Relaxed crystal structures

AlNb3N4 (Pm-3m), relaxed in r2SCAN:
{"group": "Pm-3m", "cell": {"a": 4.365}, "sites": [["Al", "1a", 0, 0, 0], ["Nb", "3c", 0, 0.5, 0.5], ["N", "1b", 0.5, 0.5, 0.5], ["N", "3d", 0.5, 0, 0]]}

GaTa3N4 (Pm-3m), relaxed in r2SCAN:
{"group": "Pm-3m", "cell": {"a": 4.399}, "sites": [["Ga", "1a", 0, 0, 0], ["Ta", "3c", 0, 0.5, 0.5], ["N", "1b", 0.5, 0.5, 0.5], ["N", "3d", 0.5, 0, 0]]}

GaNb3N4 (Pm-3m), relaxed in r2SCAN:
{"group": "Pm-3m", "cell": {"a": 4.412}, "sites": [["Ga", "1a", 0, 0, 0], ["Nb", "3c", 0, 0.5, 0.5], ["N", "1b", 0.5, 0.5, 0.5], ["N", "3d", 0.5, 0, 0]]}

InTa3N4 (Pm-3m), relaxed in r2SCAN:
{"group": "Pm-3m", "cell": {"a": 4.475}, "sites": [["In", "1a", 0, 0, 0], ["Ta", "3c", 0, 0.5, 0.5], ["N", "1b", 0.5, 0.5, 0.5], ["N", "3d", 0.5, 0, 0]]}

InNb3N4 (Pm-3m), relaxed in r2SCAN:
{"group": "Pm-3m", "cell": {"a": 4.492}, "sites": [["In", "1a", 0, 0, 0], ["Nb", "3c", 0, 0.5, 0.5], ["N", "1b", 0.5, 0.5, 0.5], ["N", "3d", 0.5, 0, 0]]}

InNb3N4 (Pm-3m), relaxed in PBEsol:
{"group": "Pm-3m", "cell": {"a": 4.458}, "sites": [["In", "1a", 0, 0, 0], ["Nb", "3c", 0, 0.5, 0.5], ["N", "1b", 0.5, 0.5, 0.5], ["N", "3d", 0.5, 0, 0]]}

InTa3N4 (Pm-3m), relaxed in PBEsol:
{"group": "Pm-3m", "cell": {"a": 4.455}, "sites": [["In", "1a", 0, 0, 0], ["Ta", "3c", 0, 0.5, 0.5], ["N", "1b", 0.5, 0.5, 0.5], ["N", "3d", 0.5, 0, 0]]}
